Relaxed surfaces of Co2GeGa (P21)

Miller indices refer to the conventional cell with roughly a = 4.6 Å, b = 4.6 Å, c = 4.6 Å, beta = 90.0°. A slab's termination, or an adsorbate's site, needn't be the most stable one. Unless it was free, the lattice is the bulk crystal's, which may come from another functional.

A (10-2) slab (16 Co, 8 Ga and 8 Ge atoms, net moment 9.5 μB), relaxed in RPBE:
32
Lattice="4.6811 0 0 0 10.3937 0 0 0 20.9776" pbc="T T F"
Ge 1.685 1.546 7.013
Co 0.643 6.663 7.218
Ga 3.01 7.493 7.168
Ga 0.6 9.181 7.181
Co 1.75 3.926 7.354
Ge 4.035 4.657 7.387
Co 4.05 2.253 7.542
Co 2.927 10.045 7.749
Co 0.626 0.302 9.135
Ge 1.645 5.691 9.137
Co 1.651 8.118 9.251
Ga 0.76 2.916 9.403
Ga 3.059 1.282 9.524
Co 4.047 6.468 9.554
Co 3.062 3.877 9.687
Ge 3.899 8.86 9.733
Ge 1.558 9.909 11.245
Co 0.722 4.498 11.291
Co 1.706 1.908 11.424
Ga 0.718 7.093 11.454
Ga 3.101 5.46 11.575
Co 3.991 0.257 11.727
Ge 3.986 2.684 11.84
Co 2.967 8.073 11.842
Co 0.587 8.724 13.229
Co 1.709 6.122 13.436
Ge 1.694 3.718 13.591
Co 4.09 4.45 13.624
Ga 0.67 0.882 13.809
Co 2.983 1.712 13.759
Ga 2.941 9.588 13.797
Ge 4.026 6.829 13.965

A (10-2) slab with H added as an adsorbate (32 Co, 16 Ga, 16 Ge and 1 H atoms, net moment 18.5 μB), relaxed in RPBE with the first 32 atoms held:
65
Lattice="9.3622 0 0 0 10.3937 0 0 0 20.9776" pbc="T T F"
Ge 1.685 1.546 5.763
Ge 6.366 1.546 5.763
Ga 3.01 7.493 5.918
Ga 7.691 7.493 5.918
Ga 0.6 9.181 5.931
Ga 5.281 9.181 5.931
Co 0.643 6.663 5.968
Co 5.324 6.663 5.968
Co 1.75 3.926 6.104
Co 6.431 3.926 6.104
Ge 4.035 4.657 6.137
Ge 8.716 4.657 6.137
Co 4.05 2.253 6.292
Co 8.731 2.253 6.292
Co 2.927 10.045 6.499
Co 7.608 10.045 6.499
Co 0.626 0.302 7.885
Co 5.307 0.302 7.885
Ge 1.645 5.691 7.887
Ge 6.326 5.691 7.887
Co 1.651 8.118 8.001
Co 6.332 8.118 8.001
Ga 0.76 2.916 8.153
Ga 5.441 2.916 8.153
Ga 3.059 1.282 8.274
Ga 7.74 1.282 8.274
Co 4.047 6.468 8.304
Co 8.728 6.468 8.304
Co 3.062 3.877 8.437
Co 7.743 3.877 8.437
Ge 3.899 8.86 8.483
Ge 8.58 8.86 8.483
Co 0.717 4.513 10.016
Ge 1.569 9.911 9.993
Ge 6.243 9.899 9.996
Co 5.407 4.493 10.052
Co 1.705 1.915 10.175
Co 6.377 1.903 10.182
Ga 0.723 7.095 10.203
Ga 5.399 7.086 10.204
Ga 3.12 5.441 10.347
Ga 7.781 5.463 10.324
Co 4.009 0.254 10.461
Co 8.682 0.258 10.477
Ge 3.99 2.672 10.544
Ge 8.664 2.696 10.574
Co 2.971 8.076 10.62
Co 7.65 8.069 10.593
Co 0.593 8.724 11.98
Co 5.251 8.701 11.989
Co 1.704 6.107 12.179
Co 6.38 6.107 12.188
Ge 1.652 3.713 12.288
Ge 6.404 3.707 12.338
Co 4.089 4.346 12.447
Co 8.764 4.463 12.368
Ga 0.743 0.906 12.526
Co 7.703 1.696 12.492
Co 3.065 1.83 12.514
Ga 7.632 9.584 12.544
Ga 2.945 9.664 12.538
Ga 5.375 0.871 12.56
Ge 4.022 6.773 12.715
Ge 8.7 6.831 12.717
H 4.03 2.867 13.352

A (10-2) slab with H added as an adsorbate (32 Co, 16 Ga, 16 Ge and 1 H atoms, net moment 18.5 μB), relaxed in RPBE with the first 32 atoms held:
65
Lattice="9.3622 0 0 0 10.3937 0 0 0 20.9776" pbc="T T F"
Ge 1.685 1.546 5.763
Ge 6.366 1.546 5.763
Ga 3.01 7.493 5.918
Ga 7.691 7.493 5.918
Ga 0.6 9.181 5.931
Ga 5.281 9.181 5.931
Co 0.643 6.663 5.968
Co 5.324 6.663 5.968
Co 1.75 3.926 6.104
Co 6.431 3.926 6.104
Ge 4.035 4.657 6.137
Ge 8.716 4.657 6.137
Co 4.05 2.253 6.292
Co 8.731 2.253 6.292
Co 2.927 10.045 6.499
Co 7.608 10.045 6.499
Co 0.626 0.302 7.885
Co 5.307 0.302 7.885
Ge 1.645 5.691 7.887
Ge 6.326 5.691 7.887
Co 1.651 8.118 8.001
Co 6.332 8.118 8.001
Ga 0.76 2.916 8.153
Ga 5.441 2.916 8.153
Ga 3.059 1.282 8.274
Ga 7.74 1.282 8.274
Co 4.047 6.468 8.304
Co 8.728 6.468 8.304
Co 3.062 3.877 8.437
Co 7.743 3.877 8.437
Ge 3.899 8.86 8.483
Ge 8.58 8.86 8.483
Co 0.719 4.503 10.033
Ge 1.56 9.91 9.996
Ge 6.245 9.903 9.989
Co 5.401 4.493 10.05
Co 1.706 1.908 10.18
Co 6.379 1.906 10.179
Ga 0.715 7.093 10.207
Ga 5.397 7.095 10.21
Ga 3.103 5.453 10.327
Ga 7.78 5.461 10.324
Co 4.003 0.247 10.454
Co 8.672 0.256 10.479
Ge 3.98 2.674 10.575
Ge 8.667 2.685 10.582
Co 2.962 8.063 10.582
Co 7.648 8.071 10.596
Co 0.578 8.728 11.981
Co 5.25 8.741 11.984
Co 1.705 6.105 12.182
Co 6.39 6.115 12.189
Ge 1.703 3.694 12.346
Ge 6.411 3.717 12.343
Co 4.105 4.436 12.384
Co 8.793 4.449 12.365
Ga 0.716 0.905 12.538
Co 3.039 1.733 12.512
Co 7.677 1.7 12.5
Ga 2.933 9.602 12.525
Ga 7.605 9.587 12.546
Ga 5.336 0.903 12.595
Ge 4.024 6.826 12.709
Ge 8.705 6.825 12.72
H 3.948 1.849 13.765
